Relaxed surfaces of Zr5S2 (C2/c)

Miller indices refer to the conventional cell with roughly a = 14.0 Å, b = 6.2 Å, c = 6.5 Å, beta = 97.8°. A slab's termination, or an adsorbate's site, needn't be the most stable one. Unless it was free, the lattice is the bulk crystal's, which may come from another functional.

A (510) slab (16 S and 40 Zr atoms), relaxed in RPBE:
56
Lattice="6.4958 0 0 -0.9628 16.9724 0 0 0 24.2768" pbc="T T F"
S 0.706 0.228 7.129
S 1.635 10.8 7.673
S 4.152 3.621 7.774
Zr 1.882 16.042 8.135
Zr 2.067 2.157 8.243
Zr 3.007 5.911 8.206
Zr 3.83 9.497 8.165
Zr 2.816 13.058 8.395
Zr 5.234 15.04 8.442
Zr 0.779 8.492 8.525
Zr -0.237 4.884 8.59
Zr 5.451 1.558 8.77
Zr -0.517 11.775 8.812
S 4.981 7.355 9.073
S 3.199 15.127 10.173
S 1.681 5.302 10.323
Zr 2.183 10.743 10.395
Zr 3.902 3.862 10.546
Zr 2.991 0.54 10.645
Zr 0.933 14.024 10.604
Zr 2.782 7.644 10.767
Zr 5.423 9.405 10.919
Zr 0.745 3 10.99
Zr 5.252 16.455 11.038
Zr 4.316 13.144 11.229
Zr 5.948 6.267 11.334
S 0.002 11.757 11.466
S 5.016 1.819 11.596
S 3.162 9.688 12.681
S 0.717 16.722 12.811
Zr 2.23 5.24 12.943
Zr 2.899 15.335 13.048
Zr 1.963 12.024 13.239
Zr 0.937 8.507 13.287
Zr 2.755 2.102 13.358
Zr 5.396 3.863 13.51
Zr 5.187 10.967 13.632
Zr 4.276 7.645 13.731
Zr -0.214 14.455 13.673
Zr 5.994 0.764 13.882
S 0.001 6.205 13.954
S 4.016 13.353 14.104
S 3.197 4.152 15.204
Zr 2.727 9.949 15.507
Zr 1.236 16.705 15.464
Zr 1.919 6.623 15.687
Zr 0.903 3.015 15.752
Zr 1.981 13.44 15.835
Zr 4.399 15.421 15.882
Zr -0.385 9.35 16.034
Zr 4.347 2.01 16.112
Zr 5.171 5.596 16.071
Zr 5.333 12.437 16.142
S 4.025 7.886 16.502
S 0.047 0.706 16.604
S 0.976 11.279 17.148

A (510) slab with H added as an adsorbate (1 H, 16 S and 40 Zr atoms), relaxed in RPBE with the first 28 atoms held:
57
Lattice="6.4958 0 0 -0.9628 16.9724 0 0 0 24.2768" pbc="T T F"
S 0.706 0.228 5.879
S 1.635 10.8 6.423
S 4.152 3.621 6.524
Zr 3.83 9.497 6.915
Zr 1.882 16.042 6.885
Zr 2.067 2.157 6.993
Zr 3.007 5.911 6.956
Zr 2.816 13.058 7.145
Zr 5.234 15.04 7.192
Zr -0.237 4.884 7.34
Zr 0.779 8.492 7.275
Zr 5.451 1.558 7.52
Zr -0.517 11.775 7.562
S 4.981 7.355 7.823
S 3.199 15.127 8.923
S 1.681 5.302 9.073
Zr 2.183 10.743 9.145
Zr 3.902 3.862 9.296
Zr 2.991 0.54 9.395
Zr 0.933 14.024 9.354
Zr 2.782 7.644 9.517
Zr 0.745 3 9.74
Zr 5.423 9.405 9.669
Zr 5.252 16.455 9.788
Zr 4.316 13.144 9.979
Zr 5.948 6.267 10.084
S 0.002 11.757 10.216
S 5.016 1.819 10.346
S 3.17 9.702 11.431
S 0.716 16.727 11.562
Zr 2.226 5.249 11.704
Zr 2.901 15.338 11.801
Zr 0.954 8.51 12.045
Zr 1.969 12.03 11.981
Zr 2.748 2.109 12.115
Zr 5.394 3.865 12.255
Zr 5.203 10.963 12.392
Zr -0.211 14.455 12.425
Zr 4.277 7.649 12.46
Zr 5.992 0.769 12.631
S -0.009 6.222 12.694
S 4.019 13.357 12.86
S 3.206 4.161 13.957
Zr 2.729 9.962 14.248
Zr 1.237 16.7 14.214
Zr 0.892 3.055 14.527
Zr 1.868 6.608 14.471
Zr 1.978 13.432 14.585
Zr 4.399 15.429 14.635
Zr 5.197 5.599 14.804
Zr -0.385 9.311 14.796
Zr 4.345 2 14.851
Zr 5.32 12.43 14.898
S 3.993 7.867 15.214
S 0.06 0.721 15.347
H 0.637 5.066 15.42
S 0.962 11.261 15.895

A (510) slab with H added as an adsorbate (1 H, 16 S and 40 Zr atoms), relaxed in RPBE with the first 28 atoms held:
57
Lattice="6.4958 0 0 -0.9628 16.9724 0 0 0 24.2768" pbc="T T F"
S 0.706 0.228 5.879
S 1.635 10.8 6.423
S 4.152 3.621 6.524
Zr 3.83 9.497 6.915
Zr 1.882 16.042 6.885
Zr 2.067 2.157 6.993
Zr 3.007 5.911 6.956
Zr 2.816 13.058 7.145
Zr 5.234 15.04 7.192
Zr -0.237 4.884 7.34
Zr 0.779 8.492 7.275
Zr 5.451 1.558 7.52
Zr -0.517 11.775 7.562
S 4.981 7.355 7.823
S 3.199 15.127 8.923
S 1.681 5.302 9.073
Zr 2.183 10.743 9.145
Zr 3.902 3.862 9.296
Zr 2.991 0.54 9.395
Zr 0.933 14.024 9.354
Zr 2.782 7.644 9.517
Zr 0.745 3 9.74
Zr 5.423 9.405 9.669
Zr 5.252 16.455 9.788
Zr 4.316 13.144 9.979
Zr 5.948 6.267 10.084
S 0.002 11.757 10.216
S 5.016 1.819 10.346
S 3.159 9.689 11.431
S 0.724 16.711 11.556
Zr 2.221 5.236 11.693
Zr 2.913 15.345 11.824
Zr 0.935 8.505 12.031
Zr 1.952 12.026 11.989
Zr 2.756 2.097 12.102
Zr 5.393 3.866 12.251
Zr 5.182 10.965 12.392
Zr -0.21 14.467 12.445
Zr 4.273 7.643 12.481
Zr 6.011 0.777 12.617
S -0.005 6.206 12.706
S 4.027 13.331 12.828
S 3.199 4.144 13.943
Zr 2.723 9.933 14.246
Zr 1.248 16.703 14.212
Zr 1.916 6.623 14.435
Zr 0.902 3.02 14.491
Zr 1.982 13.431 14.582
Zr 4.42 15.432 14.698
Zr 5.166 5.582 14.821
Zr -0.387 9.33 14.783
Zr 4.353 2.002 14.852
Zr 5.361 12.445 14.921
S 0.056 0.706 15.338
S 4.025 7.876 15.252
H 3.816 13.685 15.701
S 0.972 11.255 15.89

A (510) slab with H added as an adsorbate (1 H, 16 S and 40 Zr atoms), relaxed in RPBE with the first 28 atoms held:
57
Lattice="6.4958 0 0 -0.9628 16.9724 0 0 0 24.2768" pbc="T T F"
S 0.706 0.228 5.879
S 1.635 10.8 6.423
S 4.152 3.621 6.524
Zr 3.83 9.497 6.915
Zr 1.882 16.042 6.885
Zr 2.067 2.157 6.993
Zr 3.007 5.911 6.956
Zr 2.816 13.058 7.145
Zr 5.234 15.04 7.192
Zr -0.237 4.884 7.34
Zr 0.779 8.492 7.275
Zr 5.451 1.558 7.52
Zr -0.517 11.775 7.562
S 4.981 7.355 7.823
S 3.199 15.127 8.923
S 1.681 5.302 9.073
Zr 2.183 10.743 9.145
Zr 3.902 3.862 9.296
Zr 2.991 0.54 9.395
Zr 0.933 14.024 9.354
Zr 2.782 7.644 9.517
Zr 0.745 3 9.74
Zr 5.423 9.405 9.669
Zr 5.252 16.455 9.788
Zr 4.316 13.144 9.979
Zr 5.948 6.267 10.084
S 0.002 11.757 10.216
S 5.016 1.819 10.346
S 3.164 9.683 11.429
S 0.698 16.727 11.584
Zr 2.224 5.241 11.691
Zr 2.881 15.334 11.766
Zr 0.937 8.505 12.035
Zr 1.969 12.018 11.977
Zr 2.753 2.101 12.106
Zr 5.396 3.86 12.255
Zr 5.179 10.976 12.385
Zr -0.232 14.441 12.422
Zr 4.273 7.643 12.48
Zr 5.941 0.737 12.642
S -0.004 6.201 12.7
S 3.978 13.371 12.89
S 3.194 4.158 13.947
Zr 1.266 16.686 14.219
Zr 2.715 9.943 14.27
Zr 1.908 6.629 14.438
Zr 0.905 3.01 14.491
Zr 1.878 13.457 14.604
Zr 4.366 15.425 14.671
Zr 5.167 5.6 14.821
Zr -0.395 9.339 14.772
Zr 4.367 2.036 14.866
Zr 5.226 12.41 14.924
S 4.019 7.884 15.249
S 0.061 0.699 15.35
H 2.407 15.323 15.418
S 0.917 11.293 15.883

A (510) slab with OH added as an adsorbate (1 H, 1 O, 16 S and 40 Zr atoms), relaxed in RPBE with the first 28 atoms held:
58
Lattice="6.4958 0 0 -0.9628 16.9724 0 0 0 24.2768" pbc="T T F"
S 0.706 0.228 5.879
S 1.635 10.8 6.423
S 4.152 3.621 6.524
Zr 3.83 9.497 6.915
Zr 1.882 16.042 6.885
Zr 2.067 2.157 6.993
Zr 3.007 5.911 6.956
Zr 2.816 13.058 7.145
Zr 5.234 15.04 7.192
Zr -0.237 4.884 7.34
Zr 0.779 8.492 7.275
Zr 5.451 1.558 7.52
Zr -0.517 11.775 7.562
S 4.981 7.355 7.823
S 3.199 15.127 8.923
S 1.681 5.302 9.073
Zr 2.183 10.743 9.145
Zr 3.902 3.862 9.296
Zr 2.991 0.54 9.395
Zr 0.933 14.024 9.354
Zr 2.782 7.644 9.517
Zr 0.745 3 9.74
Zr 5.423 9.405 9.669
Zr 5.252 16.455 9.788
Zr 4.316 13.144 9.979
Zr 5.948 6.267 10.084
S 0.002 11.757 10.216
S 5.016 1.819 10.346
S 3.167 9.691 11.42
S 0.733 16.707 11.559
Zr 2.212 5.24 11.687
Zr 2.912 15.334 11.849
Zr 0.939 8.503 12.017
Zr 1.952 12.028 11.992
Zr 2.762 2.106 12.096
Zr 5.393 3.877 12.242
Zr 5.219 10.92 12.394
Zr 4.273 7.641 12.474
Zr -0.233 14.489 12.479
Zr 6.028 0.799 12.616
S -0.006 6.211 12.709
S 4.041 13.29 12.826
S 3.214 4.158 13.925
Zr 2.729 9.935 14.216
Zr 1.269 16.74 14.214
Zr 1.915 6.627 14.437
Zr 0.913 3.061 14.487
Zr 1.939 13.467 14.573
Zr 4.412 15.549 14.742
Zr 5.184 5.585 14.834
Zr -0.359 9.267 14.804
Zr 4.361 2.021 14.858
Zr 5.443 12.371 14.929
S 4.02 7.872 15.247
S 0.084 0.758 15.339
S 1.029 11.227 15.912
O 3.93 13.714 15.945
H 3.766 13.736 16.902

A (510) slab with OH added as an adsorbate (1 H, 1 O, 16 S and 40 Zr atoms), relaxed in RPBE with the first 28 atoms held:
58
Lattice="6.4958 0 0 -0.9628 16.9724 0 0 0 24.2768" pbc="T T F"
S 0.706 0.228 5.879
S 1.635 10.8 6.423
S 4.152 3.621 6.524
Zr 3.83 9.497 6.915
Zr 1.882 16.042 6.885
Zr 2.067 2.157 6.993
Zr 3.007 5.911 6.956
Zr 2.816 13.058 7.145
Zr 5.234 15.04 7.192
Zr -0.237 4.884 7.34
Zr 0.779 8.492 7.275
Zr 5.451 1.558 7.52
Zr -0.517 11.775 7.562
S 4.981 7.355 7.823
S 3.199 15.127 8.923
S 1.681 5.302 9.073
Zr 2.183 10.743 9.145
Zr 3.902 3.862 9.296
Zr 2.991 0.54 9.395
Zr 0.933 14.024 9.354
Zr 2.782 7.644 9.517
Zr 0.745 3 9.74
Zr 5.423 9.405 9.669
Zr 5.252 16.455 9.788
Zr 4.316 13.144 9.979
Zr 5.948 6.267 10.084
S 0.002 11.757 10.216
S 5.016 1.819 10.346
S 3.176 9.688 11.42
S 0.714 16.728 11.564
Zr 2.199 5.235 11.688
Zr 2.904 15.348 11.806
Zr 0.948 8.511 12.017
Zr 1.976 12.012 11.981
Zr 2.794 2.091 12.116
Zr 5.441 3.879 12.276
Zr 4.253 7.629 12.436
Zr 5.205 10.955 12.385
Zr -0.206 14.449 12.42
Zr 6.009 0.773 12.65
S -0.012 6.241 12.73
S 4.021 13.351 12.851
S 3.203 4.156 13.909
Zr 2.757 9.924 14.242
Zr 1.242 16.685 14.21
Zr 1.934 6.588 14.441
Zr 0.943 3.031 14.613
Zr 1.978 13.403 14.578
Zr 4.385 15.411 14.634
Zr -0.348 9.292 14.771
Zr 4.383 2.039 14.864
Zr 5.287 5.525 14.924
Zr 5.318 12.415 14.893
S 4.071 7.819 15.218
S 0.072 0.648 15.367
S 0.971 11.238 15.881
O 5.592 3.629 16.113
H 5.788 3.586 17.063
